Relaxed structures: P6/mmm YB2(11-20) on P63/mmc Co(10-11)

2 cells of YB2(11-20) on 4 of Co(10-11), with [1-100] along [01-1-1]; the film is strained by +3.9% and −2.2% in the plane and −0.2% along its normal. The learned potential PET-MAD placed the film on the substrate, for up to three pairs of terminations. DFT then relaxed up to 6 Å on each side of the interface, with the rest of the substrate held and the rest of the film rigid, and the same atoms of each slab alone.

The interface (28 B, 56 Co and 14 Y atoms), relaxed in r2SCAN+rVV10:
98
Lattice="-3.6994 4.5369 0 -6.1656 -4.5369 0 0 0 38.4" pbc="T T F"
Co -7.399 -0.949 7.572
Co -4.932 -0.948 7.572
Co -2.466 -0.949 7.572
Co -3.699 3.588 7.572
Co -6.166 -3.049 7.886
Co -7.399 1.488 7.886
Co -4.933 1.488 7.886
Co -2.466 1.488 7.886
Co -8.632 0.057 9.456
Co -6.166 0.057 9.456
Co -3.699 0.057 9.456
Co -1.233 0.057 9.456
Co -7.399 -2.044 9.77
Co -4.933 -2.044 9.77
Co -6.166 2.493 9.77
Co -3.699 2.493 9.77
Co -6.166 -3.474 11.34
Co -7.399 1.062 11.34
Co -4.933 1.062 11.34
Co -2.466 1.063 11.34
Co -8.632 -1.038 11.654
Co -6.166 -1.038 11.654
Co -3.699 -1.038 11.654
Co -4.933 3.499 11.654
Co -7.399 -2.469 13.225
Co -4.933 -2.469 13.225
Co -6.166 2.068 13.225
Co -3.699 2.068 13.225
Co -7.399 -0.033 13.539
Co -4.933 -0.033 13.539
Co -2.466 -0.033 13.539
Co -3.699 4.504 13.539
Co -8.633 -1.442 15.14
Co -6.184 -1.449 15.113
Co -3.704 -1.436 15.095
Co -4.925 3.094 15.094
Co -4.945 -3.535 15.396
Co -6.17 0.988 15.417
Co -3.707 0.979 15.43
Co -1.243 0.995 15.416
Co -5.014 -0.437 16.977
Co -2.429 -0.434 16.964
Co -3.68 4.163 17.02
Co -7.426 -0.385 17.067
Co -3.693 -2.51 17.243
Co -6.16 -2.537 17.309
Co -4.921 2.04 17.277
Co -2.452 2.003 17.333
Co -3.807 0.449 18.671
Co -1.21 0.634 18.914
Co -6.235 0.852 18.914
Co -3.676 3.09 19.108
Co -4.722 -1.707 19.194
Co -7.38 -1.517 19.179
Co -2.327 -1.377 19.288
Co -8.726 0.574 19.266
B -6.481 -2.922 20.556
B -8.456 -0.682 20.773
Y -2.989 1.449 20.938
B -5.773 2.067 21.011
B -3.243 -1.127 21.056
Y -5.877 -0.509 21.09
Y -0.929 -0.569 22.246
Y -4.288 -3.008 22.299
B -6.938 -2.519 22.472
B -8.131 -1.085 22.478
B -5.178 1.429 22.546
B -3.714 -0.419 22.571
B -6.299 -3.31 24.081
B -3.197 -1.058 24.129
Y -5.986 -0.633 24.113
B -8.779 -0.272 24.088
Y -2.925 1.608 24.094
B -5.709 2.051 24.116
Y -4.144 -2.919 25.732
B -6.914 -2.551 25.732
B -8.159 -1.018 25.733
Y -1.062 -0.651 25.732
B -3.831 -0.282 25.732
B -5.076 1.251 25.733
B -6.307 -3.288 27.343
B -3.225 -1.019 27.343
B -8.768 -0.28 27.34
B -5.685 1.989 27.34
Y -5.993 -0.651 27.413
Y -2.91 1.618 27.413
Y -4.144 -2.92 28.985
Y -1.061 -0.652 28.985
B -6.946 -2.521 29.083
B -8.126 -1.052 29.087
B -3.863 -0.252 29.083
B -5.044 1.217 29.087
B -6.199 -3.386 30.426
B -3.117 -1.117 30.426
B -8.872 -0.181 30.429
B -5.79 2.088 30.429
Y -5.992 -0.65 30.849
Y -2.909 1.618 30.849

The strained slab of P6/mmm YB2(11-20) alone (28 B and 14 Y atoms), relaxed in r2SCAN+rVV10:
42
Lattice="-3.6994 4.5369 0 -6.1656 -4.5369 0 0 0 24" pbc="T T F"
Y -6.03 -0.557 6.91
Y -2.947 1.712 6.91
B -6.229 -3.303 7.315
B -3.146 -1.035 7.315
B -8.917 -0.077 7.315
B -5.834 2.191 7.315
B -6.966 -2.426 8.659
B -8.178 -0.955 8.658
B -3.884 -0.158 8.659
B -5.095 1.314 8.658
Y -4.181 -2.825 8.755
Y -1.098 -0.557 8.755
Y -6.031 -0.556 10.322
Y -2.948 1.712 10.322
B -6.338 -3.2 10.392
B -3.255 -0.932 10.392
B -8.807 -0.182 10.392
B -5.724 2.086 10.392
Y -4.181 -2.825 11.999
B -6.95 -2.457 11.999
B -8.195 -0.924 12
Y -1.098 -0.557 11.999
B -3.868 -0.188 11.999
B -5.112 1.345 12
B -6.344 -3.194 13.61
B -3.261 -0.925 13.61
B -8.804 -0.186 13.607
B -5.721 2.082 13.607
Y -6.03 -0.557 13.68
Y -2.947 1.712 13.68
Y -4.181 -2.826 15.252
B -6.982 -2.427 15.35
Y -1.098 -0.558 15.252
B -3.9 -0.158 15.35
B -8.163 -0.958 15.354
B -5.08 1.31 15.354
B -6.236 -3.292 16.694
B -3.153 -1.023 16.694
B -8.909 -0.087 16.696
B -5.826 2.181 16.696
Y -6.028 -0.556 17.117
Y -2.945 1.712 17.117
